Relaxed point defects in SnGe2Si (I-42d)

Each is one defect in a periodic cell, named by the atoms that it adds and removes. Nearby atoms may have rearranged, and its site needn't be the most stable one. Unless it was free, the lattice is the bulk crystal's, which may come from another functional.

One interstitial Pd atom (Ge24PdSi12Sn12, charge +2), loosely relaxed in r2SCAN:
49
Lattice="2.9184 -8.7551 -5.7875 2.9184 8.7551 -5.7875 8.7551 -2.9184 5.7875" pbc="T T T"
Sn 5.839 -0.034 -11.545
Sn 5.811 -2.962 -8.708
Sn 5.824 2.908 -8.68
Ge 7.222 -1.255 -7.332
Ge 4.344 1.261 -7.263
Ge 4.376 -4.554 -7.21
Si 5.826 -5.84 -5.79
Sn 8.718 -2.791 -5.819
Si 5.797 -0.023 -5.809
Si 11.661 0.003 -5.757
Sn 8.738 2.918 -5.78
Si 5.816 5.818 -5.808
Sn 2.928 -2.929 -5.733
Pd 9.3 -5.373 -5.326
Ge 4.556 -7.289 -4.36
Ge 7.072 -4.341 -4.382
Ge 7.084 1.426 -4.399
Ge 4.516 4.366 -4.412
Ge 12.929 -4.398 -4.338
Ge 4.589 -1.474 -4.33
Ge 10.397 -1.449 -4.332
Si 5.802 2.897 -2.982
Si 5.812 -8.754 -2.92
Si 11.654 -2.94 -2.903
Sn 2.932 0.002 -2.873
Sn 8.71 -0.007 -2.915
Si 11.657 2.925 -2.89
Si 5.848 -2.927 -2.844
Sn 8.748 -5.85 -2.742
Ge 7.314 4.193 -1.654
Ge 4.367 -4.206 -1.454
Ge 1.451 -1.646 -1.461
Ge 10.154 1.657 -1.508
Ge 10.209 -10.039 -1.379
Ge 7.255 -7.528 -1.435
Ge 10.243 -4.183 -1.406
Ge 7.318 -1.665 -1.444
Ge 4.402 1.667 -1.449
Si 8.755 -2.917 0.024
Sn 5.823 -0.055 -0.002
Sn 11.615 -0.006 -0.031
Si 8.752 2.871 0.054
Ge 7.485 -4.388 1.428
Ge 4.14 -1.473 1.426
Ge 7.527 1.312 1.448
Ge 10.008 -7.295 1.461
Ge 10.013 -1.449 1.459
Sn 5.879 -2.853 2.867
Si 8.767 -0.04 3.001

One interstitial Pd atom (Ge48PdSi24Sn24), loosely relaxed in r2SCAN:
97
Lattice="-8.7551 -8.7551 -5.7875 8.7551 -8.7551 -5.7875 5.8368 -5.8368 11.5749" pbc="T T T"
Sn 0.009 -17.493 -11.557
Ge 1.67 -16.039 -10.12
Sn -0.005 -14.591 -8.687
Ge 1.449 -18.781 -7.254
Ge -4.37 -12.93 -7.228
Ge 1.443 -12.934 -7.25
Sn -2.91 -14.581 -5.78
Sn 2.868 -14.581 -5.771
Si -5.806 -11.651 -5.77
Si -0.006 -11.671 -5.795
Si 5.801 -11.617 -5.782
Pd 6.484 -13.892 -5.206
Ge 1.245 -10.192 -4.362
Ge 4.585 -7.291 -4.352
Ge 4.555 -18.98 -4.348
Ge 1.237 -16.065 -4.343
Ge -1.259 -13.121 -4.339
Ge -4.554 -10.184 -4.33
Ge 7.092 -10.192 -4.344
Ge -1.27 -7.277 -4.349
Ge 4.379 -13.068 -4.238
Sn 2.91 -17.51 -2.904
Si -0.001 -14.585 -2.892
Si 5.806 -14.593 -2.871
Sn -2.912 -11.664 -2.896
Sn 8.733 -11.689 -2.915
Si -0.021 -8.752 -2.91
Si -5.824 -8.735 -2.872
Si 5.85 -8.733 -2.888
Sn -2.911 -5.813 -2.906
Sn 2.942 -5.826 -2.911
Sn 2.841 -11.569 -2.786
Ge -1.462 -10.017 -1.451
Ge 1.515 -7.546 -1.51
Ge -1.423 -4.114 -1.539
Ge 4.387 -21.688 -1.444
Ge 4.354 -15.866 -1.444
Ge -1.453 -15.843 -1.444
Ge 1.437 -13.327 -1.422
Ge 7.286 -13.342 -1.444
Ge 4.423 -9.991 -1.411
Ge -4.367 -7.455 -1.419
Ge 7.299 -7.48 -1.437
Sn 0.169 -5.858 -0.063
Si 2.924 -20.423 -0.005
Sn 0.015 -17.5 -0.006
Sn 5.831 -17.507 -0.006
Si -2.906 -14.574 0.004
Si 2.913 -14.59 0.01
Si 8.751 -14.586 0.01
Sn -0.013 -11.66 0.019
Sn 5.852 -11.686 0.015
Sn 11.656 -11.673 -0.002
Si -2.921 -8.776 0.008
Si 8.746 -8.77 -0.003
Si 2.942 -8.75 0.018
Ge 4.184 -18.968 1.442
Ge 7.482 -16.049 1.44
Ge 4.184 -13.134 1.449
Ge 1.668 -10.213 1.446
Ge 1.655 -16.045 1.456
Ge -1.654 -13.124 1.463
Ge 10.016 -13.133 1.45
Ge 7.493 -10.218 1.453
Ge -1.643 -7.394 1.499
Ge 4.189 -7.278 1.458
Ge 1.697 -4.359 1.455
Si 2.922 -17.511 2.895
Si 8.743 -17.511 2.885
Sn 0.013 -14.575 2.902
Sn 5.84 -14.589 2.898
Sn 11.682 -14.587 2.894
Si -2.922 -11.662 2.897
Si 2.933 -11.665 2.898
Si 8.759 -11.672 2.903
Sn 0.064 -8.748 2.934
Sn 5.848 -8.745 2.895
Si 2.946 -5.813 2.913
Ge 4.372 -16.241 4.336
Ge 10.196 -16.24 4.315
Ge 1.467 -12.917 4.34
Ge 7.295 -12.929 4.346
Ge -1.458 -10.398 4.333
Ge 4.386 -10.394 4.338
Ge 10.22 -10.407 4.336
Ge 1.492 -7.07 4.366
Ge 4.394 -4.552 4.352
Sn 2.926 -14.575 5.781
Sn 8.76 -14.584 5.784
Si -0.002 -11.663 5.785
Si 5.84 -11.658 5.791
Sn 2.94 -8.744 5.805
Ge 1.26 -10.204 7.223
Ge 7.122 -10.205 7.224
Ge 4.598 -7.278 7.239
Si 5.909 -8.71 8.672
Ge 7.324 -7.463 10.155

One interstitial Pd atom (Ge48PdSi24Sn24, charge +1, atomic moments summing to 0.6 μB), loosely relaxed in r2SCAN:
97
Lattice="-8.7551 -8.7551 -5.7875 8.7551 -8.7551 -5.7875 5.8368 -5.8368 11.5749" pbc="T T T"
Sn 0.009 -17.49 -11.558
Ge 1.667 -16.038 -10.118
Sn -0.012 -14.597 -8.689
Ge 1.443 -18.78 -7.249
Ge -4.369 -12.937 -7.226
Ge 1.43 -12.941 -7.246
Sn -2.911 -14.589 -5.776
Sn 2.853 -14.604 -5.78
Si -0.011 -11.677 -5.789
Si -5.8 -11.647 -5.771
Si 5.808 -11.601 -5.787
Pd 6.53 -13.848 -5.124
Ge 1.238 -10.198 -4.359
Ge 4.548 -18.988 -4.345
Ge 1.222 -16.072 -4.335
Ge -1.265 -13.127 -4.333
Ge 4.36 -13.088 -4.262
Ge -4.554 -10.191 -4.319
Ge 7.093 -10.182 -4.34
Ge -1.275 -7.284 -4.346
Ge 4.576 -7.299 -4.345
Sn 2.898 -17.521 -2.91
Si -0.009 -14.589 -2.883
Sn -2.917 -11.677 -2.885
Sn 8.73 -11.687 -2.91
Si -0.032 -8.761 -2.906
Si -5.831 -8.741 -2.872
Si 5.843 -8.736 -2.88
Sn -2.932 -5.827 -2.918
Sn 2.936 -5.828 -2.902
Si 5.832 -14.604 -2.843
Sn 2.843 -11.574 -2.79
Ge 1.508 -7.566 -1.503
Ge -1.474 -4.12 -1.536
Ge 4.381 -21.689 -1.44
Ge -1.462 -15.852 -1.431
Ge 4.327 -15.878 -1.442
Ge 1.431 -13.329 -1.422
Ge 7.299 -13.339 -1.423
Ge -1.466 -10.027 -1.448
Ge 4.422 -10 -1.409
Ge -4.376 -7.466 -1.422
Ge 7.294 -7.486 -1.438
Sn 0.014 -17.504 0
Sn 5.834 -17.509 -0.011
Si -2.913 -14.586 0.022
Si 2.906 -14.583 0.015
Si 8.762 -14.594 0.023
Sn -0.02 -11.665 0.024
Sn 5.85 -11.688 0.024
Sn 11.649 -11.681 -0.004
Si -2.935 -8.789 0.001
Si 2.946 -8.76 0.026
Si 8.737 -8.773 -0.001
Sn 0.186 -5.863 -0.047
Ge 4.178 -18.973 1.438
Ge 7.478 -16.052 1.442
Ge 1.673 -10.229 1.447
Ge 1.649 -16.05 1.459
Ge -1.659 -13.131 1.469
Ge 4.187 -13.14 1.452
Ge 10.015 -13.132 1.46
Ge 7.487 -10.218 1.46
Ge -1.673 -7.413 1.509
Ge 4.19 -7.287 1.462
Ge 1.703 -4.35 1.464
Si 2.924 -17.514 2.894
Si 8.732 -17.525 2.889
Sn 0.008 -14.577 2.908
Sn 5.839 -14.596 2.903
Sn 11.676 -14.594 2.906
Si -2.929 -11.667 2.9
Si 2.936 -11.677 2.903
Si 8.751 -11.674 2.907
Sn 5.844 -8.752 2.906
Sn 0.083 -8.75 2.927
Si 2.948 -5.824 2.917
Ge 4.37 -16.245 4.339
Ge 10.167 -16.237 4.318
Ge 1.468 -12.924 4.341
Ge 7.286 -12.928 4.347
Ge -1.462 -10.398 4.325
Ge 4.38 -10.402 4.345
Ge 10.21 -10.415 4.341
Ge 1.494 -7.073 4.373
Ge 4.388 -4.565 4.364
Sn 2.921 -14.585 5.787
Sn 8.743 -14.581 5.792
Si -0.004 -11.668 5.779
Si 5.834 -11.663 5.797
Si 11.67 -11.673 5.786
Sn 2.936 -8.756 5.814
Ge 1.245 -10.208 7.22
Ge 7.119 -10.216 7.228
Ge 4.585 -7.298 7.262
Si 5.918 -8.733 8.692
Ge 7.322 -7.468 10.163
